Relaxed structures: I4/mcm Co2B(110) on Fm-3m TiN(100)

3 cells of Co2B(110) on 5 of TiN(100), with [1-1-1] along [001]; the film is strained by +4.9% and −3.4% in the plane and −0.8% along its normal. The learned potential PET-MAD placed the film on the substrate, for up to three pairs of terminations. DFT then relaxed up to 6 Å on each side of the interface, with the rest of the substrate held and the rest of the film rigid, and the same atoms of each slab alone.

The interface (24 B, 48 Co, 30 N and 30 Ti atoms), relaxed in r2SCAN+rVV10:
132
Lattice="2.9929 2.9929 0 -8.9787 5.9858 0 0 0 38.4" pbc="T T F"
N -2.991 2.993 6.553
N 0.001 2.993 6.553
N -8.977 5.985 6.553
N -5.984 5.985 6.553
N -2.992 5.985 6.553
Ti -1.496 1.494 6.736
Ti -4.489 4.487 6.736
Ti -1.496 4.487 6.736
Ti -7.482 7.48 6.736
Ti -4.489 7.48 6.736
N -1.497 1.495 8.717
Ti -2.995 2.991 8.737
Ti -0.002 2.991 8.737
Ti 2.991 2.991 8.737
N -4.49 4.488 8.717
N -1.497 4.488 8.717
Ti -5.988 5.984 8.737
Ti -2.995 5.984 8.737
N -7.482 7.48 8.717
N -4.49 7.48 8.717
Ti -1.499 1.496 10.817
Ti 1.494 1.496 10.817
N -2.993 2.992 10.847
N 0 2.992 10.847
N 2.992 2.992 10.847
Ti -4.492 4.489 10.817
Ti -1.499 4.489 10.817
N -5.986 5.984 10.847
N -2.993 5.984 10.847
Ti -4.492 7.482 10.817
N -1.498 1.498 12.931
Ti -0.014 3.006 12.945
N -7.477 7.476 12.892
N -4.476 7.466 12.934
Ti -5.98 8.972 12.94
Ti -2.995 2.994 12.981
N -4.479 4.477 12.974
N -1.494 4.487 12.975
Ti -5.957 5.958 12.952
Ti -2.979 5.971 12.97
Ti -1.493 1.493 15.025
Ti -4.456 7.448 15.032
Ti -7.474 7.475 14.96
N -5.972 8.966 15.009
N 0.008 2.988 15.082
Ti -1.496 4.489 15.149
N -5.963 5.962 15.084
N -2.974 2.974 15.162
Ti -4.46 4.462 15.158
N -2.981 5.975 15.173
N -7.463 7.465 16.969
Ti -5.962 8.956 17.038
N -1.422 1.434 17.215
N -4.461 4.469 17.231
N -1.472 4.462 17.203
Ti -6.056 6.052 17.214
N -4.514 7.5 17.189
Ti -2.898 2.903 17.323
Ti 0.103 2.9 17.269
Ti -3.032 6.024 17.41
Co -0.81 0.895 19.123
Co -4.098 4.082 19.145
Co -1.684 4.694 19.127
Co -5.006 7.902 19.095
Co -5.735 5.674 19.506
Co -0.046 3.068 19.566
Co -2.439 2.392 20.281
Co -3.347 6.367 20.265
Co -7.375 7.367 20.26
B -5.874 8.862 20.785
B 1.308 3.362 20.927
B -2.889 4.382 20.881
B -7.062 5.367 20.904
B -1.108 3.908 20.98
B -4.688 4.855 20.987
Co -0.41 1.838 21.533
Co -1.396 5.876 21.476
Co -5.366 6.891 21.516
Co 0.224 4.175 22.607
Co -5.997 4.555 22.613
Co -7.719 6.217 22.645
Co 1.953 2.507 22.653
Co -2.107 3.446 22.671
Co -3.665 5.29 22.67
Co -0.391 1.868 23.819
Co -1.388 5.859 23.818
Co -5.374 6.862 23.812
B 1.107 3.367 24.386
B -0.889 3.866 24.386
B -2.884 4.365 24.386
B -4.879 4.864 24.386
B -6.875 5.362 24.386
B -5.877 8.854 24.386
Co -2.385 2.369 24.949
Co -3.383 6.36 24.949
Co -7.373 7.358 24.949
Co -0.726 0.694 26.11
Co -0.054 3.047 26.11
Co -4.044 4.045 26.11
Co -1.724 4.685 26.11
Co -5.714 5.682 26.11
Co -5.042 8.035 26.11
Co -2.385 2.369 27.271
Co -3.383 6.36 27.271
Co -7.373 7.358 27.271
B 1.107 3.367 27.834
B -0.889 3.866 27.834
B -2.884 4.365 27.834
B -4.879 4.864 27.834
B -6.875 5.362 27.834
B -5.877 8.854 27.834
Co -0.39 1.871 28.396
Co -1.387 5.861 28.396
Co -5.378 6.859 28.396
Co 1.942 2.548 29.558
Co -2.049 3.546 29.558
Co 0.272 4.186 29.558
Co -6.04 4.543 29.558
Co -3.719 5.184 29.558
Co -7.709 6.181 29.558
Co -0.39 1.871 30.719
Co -1.387 5.861 30.719
Co -5.378 6.859 30.719
B 1.107 3.367 31.281
B -0.889 3.866 31.281
B -2.884 4.365 31.281
B -4.879 4.864 31.281
B -6.875 5.362 31.281
B -5.877 8.854 31.281
Co -2.385 2.369 31.844
Co -3.383 6.36 31.844
Co -7.373 7.358 31.844

The strained slab of I4/mcm Co2B(110) alone (24 B and 48 Co atoms), relaxed in r2SCAN+rVV10:
72
Lattice="2.9929 2.9929 0 -8.9787 5.9858 0 0 0 25.92" pbc="T T F"
Co -0.706 0.713 6.725
Co -0.034 2.995 6.729
Co -4.024 3.992 6.729
Co -1.704 4.703 6.725
Co -5.694 5.701 6.725
Co -5.022 7.983 6.729
Co -2.365 2.353 7.604
Co -3.362 6.343 7.604
Co -7.353 7.341 7.604
B 1.13 3.352 8.397
B -0.87 3.852 8.394
B -2.861 4.35 8.397
B -4.86 4.85 8.394
B -6.851 5.347 8.397
B -5.858 8.84 8.394
Co -0.368 1.857 8.932
Co -1.366 5.848 8.932
Co -5.357 6.845 8.932
Co 1.961 2.477 10.083
Co -2.03 3.475 10.083
Co 0.294 4.227 10.084
Co -6.02 4.472 10.083
Co -3.696 5.225 10.084
Co -7.687 6.222 10.084
Co -0.369 1.855 11.264
Co -1.367 5.846 11.264
Co -5.357 6.844 11.264
B 1.127 3.352 11.817
B -0.868 3.85 11.817
B -2.863 4.349 11.817
B -4.859 4.848 11.817
B -6.854 5.347 11.817
B -5.856 8.839 11.817
Co -2.365 2.354 12.379
Co -3.362 6.345 12.379
Co -7.353 7.342 12.379
Co -0.705 0.679 13.541
Co -0.033 3.031 13.541
Co -4.024 4.029 13.541
Co -1.703 4.669 13.541
Co -5.694 5.667 13.541
Co -5.021 8.02 13.541
Co -2.365 2.354 14.702
Co -3.362 6.345 14.702
Co -7.353 7.342 14.702
B 1.127 3.352 15.264
B -0.868 3.85 15.264
B -2.863 4.349 15.264
B -4.859 4.848 15.264
B -6.854 5.347 15.264
B -5.856 8.839 15.264
Co -0.369 1.855 15.827
Co -1.367 5.846 15.827
Co -5.357 6.843 15.827
Co 1.962 2.533 16.988
Co -2.028 3.53 16.988
Co 0.292 4.17 16.988
Co -6.019 4.528 16.988
Co -3.698 5.168 16.988
Co -7.689 6.166 16.988
Co -0.369 1.855 18.15
Co -1.367 5.846 18.15
Co -5.357 6.843 18.15
B 1.127 3.352 18.712
B -0.868 3.85 18.712
B -2.863 4.349 18.712
B -4.859 4.848 18.712
B -6.854 5.347 18.712
B -5.856 8.839 18.712
Co -2.365 2.354 19.274
Co -3.362 6.345 19.274
Co -7.353 7.342 19.274

The interface (24 B, 48 Co, 30 N and 30 Ti atoms), relaxed in r2SCAN+rVV10:
132
Lattice="2.9929 2.9929 0 -8.9787 5.9858 0 0 0 38.4" pbc="T T F"
N -2.991 2.993 6.539
N 0.001 2.993 6.539
N -8.977 5.985 6.539
N -5.984 5.985 6.539
N -2.992 5.985 6.539
Ti -1.496 1.494 6.722
Ti -4.489 4.487 6.722
Ti -1.496 4.487 6.722
Ti -7.482 7.48 6.722
Ti -4.489 7.48 6.722
N -1.497 1.495 8.703
Ti -2.995 2.991 8.723
Ti -0.002 2.991 8.723
Ti 2.991 2.991 8.723
N -4.49 4.488 8.703
N -1.497 4.488 8.703
Ti -5.988 5.984 8.723
Ti -2.995 5.984 8.723
N -7.482 7.48 8.703
N -4.49 7.48 8.703
Ti -1.499 1.496 10.803
Ti 1.494 1.496 10.803
N -2.993 2.992 10.832
N 0 2.992 10.832
N 2.992 2.992 10.832
Ti -4.492 4.489 10.803
Ti -1.499 4.489 10.803
N -5.986 5.984 10.832
N -2.993 5.984 10.832
Ti -4.492 7.482 10.803
N -1.494 1.496 12.899
Ti -3.01 3.007 12.929
Ti 0.012 2.983 12.944
N -4.501 4.498 12.929
N -1.507 4.498 12.893
Ti -3.01 6.001 12.931
N -7.478 7.481 12.95
Ti -5.975 8.97 12.943
Ti -5.995 5.994 12.985
N -4.495 7.487 12.975
Ti -1.472 1.478 14.994
N -3.007 3.006 15.026
N 0 3 15.035
Ti -1.535 4.526 14.981
N 0.002 0.007 15.127
Ti 1.501 1.504 15.102
Ti -4.512 4.506 15.084
N -3.009 5.995 15.094
N -5.996 5.998 15.154
Ti -4.494 7.488 15.152
N -1.513 1.534 17.009
N -1.492 4.48 17.014
Ti -2.963 2.954 17.128
Ti -0.068 3.072 17.091
N -4.508 4.483 17.136
N -4.489 7.484 17.215
N 1.461 1.571 17.279
Ti -5.944 5.949 17.284
Ti -0.07 0.098 17.538
Ti -2.903 5.882 17.539
Co -4.405 7.408 19.076
Co 0.762 2.259 19.153
Co -3.465 3.461 19.337
B -0.796 0.889 19.747
B 0.108 4.4 19.672
B -1.995 4.916 19.756
B -3.861 5.483 19.801
B -5.879 5.894 19.79
B -7.899 6.298 19.816
Co -1.34 2.917 20.223
Co -5.436 3.939 20.374
Co -6.332 7.846 20.399
Co 0.985 3.576 21.426
Co 0.314 1.31 21.502
Co -3.084 4.517 21.537
Co -0.758 5.217 21.474
Co -7.042 5.513 21.528
Co -4.726 6.278 21.523
Co -1.384 2.907 22.584
Co -5.392 3.899 22.68
Co -6.37 7.904 22.676
B -0.875 0.936 23.205
B 0.117 4.4 23.204
B -1.903 4.884 23.219
B -3.884 5.398 23.235
B -5.881 5.897 23.229
B -7.88 6.405 23.229
Co 0.608 2.434 23.789
Co -3.384 3.381 23.795
Co -4.386 7.396 23.828
Co -0.056 0.095 24.96
Co -1.726 1.732 24.96
Co -1.053 4.085 24.96
Co -5.044 5.083 24.96
Co -2.723 5.723 24.96
Co -6.714 6.721 24.96
Co 0.606 2.41 26.121
Co -3.385 3.408 26.121
Co -4.382 7.398 26.121
B -0.891 0.914 26.683
B 0.107 4.405 26.683
B -1.888 4.904 26.683
B -3.883 5.403 26.683
B -5.879 5.902 26.683
B -7.874 6.401 26.683
Co -1.389 2.909 27.246
Co -5.38 3.906 27.246
Co -6.378 7.897 27.246
Co 0.27 1.234 28.407
Co 0.942 3.586 28.407
Co -3.049 4.584 28.407
Co -0.728 5.224 28.407
Co -7.039 5.582 28.407
Co -4.718 6.222 28.407
Co -1.389 2.909 29.569
Co -5.38 3.906 29.569
Co -6.378 7.897 29.569
B -0.891 0.914 30.131
B 0.107 4.405 30.131
B -1.888 4.904 30.131
B -3.883 5.403 30.131
B -5.879 5.902 30.131
B -7.874 6.401 30.131
Co 0.606 2.41 30.693
Co -3.385 3.408 30.693
Co -4.382 7.398 30.693
Co -0.056 0.095 31.855
Co -1.726 1.732 31.855
Co -1.053 4.085 31.855
Co -5.044 5.083 31.855
Co -2.723 5.723 31.855
Co -6.714 6.721 31.855

The strained slab of I4/mcm Co2B(110) alone (24 B and 48 Co atoms), relaxed in r2SCAN+rVV10:
72
Lattice="2.9929 2.9929 0 -8.9787 5.9858 0 0 0 25.92" pbc="T T F"
Co 0.578 2.335 6.663
Co -3.413 3.332 6.663
Co -4.411 7.323 6.663
B -0.992 0.98 7.227
B 0.191 4.403 7.232
B -1.99 4.971 7.227
B -3.799 5.401 7.232
B -5.98 5.969 7.227
B -7.79 6.398 7.232
Co -1.375 3.019 7.686
Co -5.366 4.016 7.686
Co -6.364 8.007 7.686
Co 0.261 1.301 8.912
Co 0.927 3.548 8.948
Co -3.063 4.546 8.948
Co -0.737 5.291 8.912
Co -7.054 5.544 8.948
Co -4.727 6.289 8.912
Co -1.401 2.919 10.077
Co -5.391 3.916 10.077
Co -6.389 7.907 10.077
B -0.895 0.925 10.629
B 0.092 4.42 10.637
B -1.893 4.916 10.629
B -3.898 5.418 10.637
B -5.884 5.913 10.629
B -7.889 6.415 10.637
Co 0.594 2.419 11.229
Co -3.396 3.417 11.229
Co -4.394 7.407 11.229
Co -0.066 0.109 12.379
Co -1.735 1.746 12.379
Co -1.063 4.099 12.379
Co -5.054 5.097 12.379
Co -2.733 5.737 12.379
Co -6.723 6.735 12.379
Co 0.596 2.424 13.541
Co -3.394 3.422 13.541
Co -4.392 7.412 13.541
B -0.9 0.928 14.103
B 0.097 4.419 14.103
B -1.898 4.918 14.103
B -3.893 5.417 14.103
B -5.889 5.916 14.103
B -7.884 6.415 14.103
Co -1.399 2.923 14.665
Co -5.39 3.921 14.665
Co -6.387 7.911 14.665
Co 0.26 1.248 15.827
Co 0.932 3.6 15.827
Co -3.058 4.598 15.827
Co -0.738 5.238 15.827
Co -7.049 5.596 15.827
Co -4.728 6.236 15.827
Co -1.399 2.923 16.988
Co -5.39 3.921 16.988
Co -6.387 7.911 16.988
B -0.9 0.928 17.55
B 0.097 4.419 17.55
B -1.898 4.918 17.55
B -3.893 5.417 17.55
B -5.889 5.916 17.55
B -7.884 6.415 17.55
Co 0.596 2.424 18.113
Co -3.394 3.422 18.113
Co -4.392 7.412 18.113
Co -0.066 0.109 19.274
Co -1.735 1.746 19.274
Co -1.063 4.099 19.274
Co -5.054 5.097 19.274
Co -2.733 5.737 19.274
Co -6.723 6.735 19.274
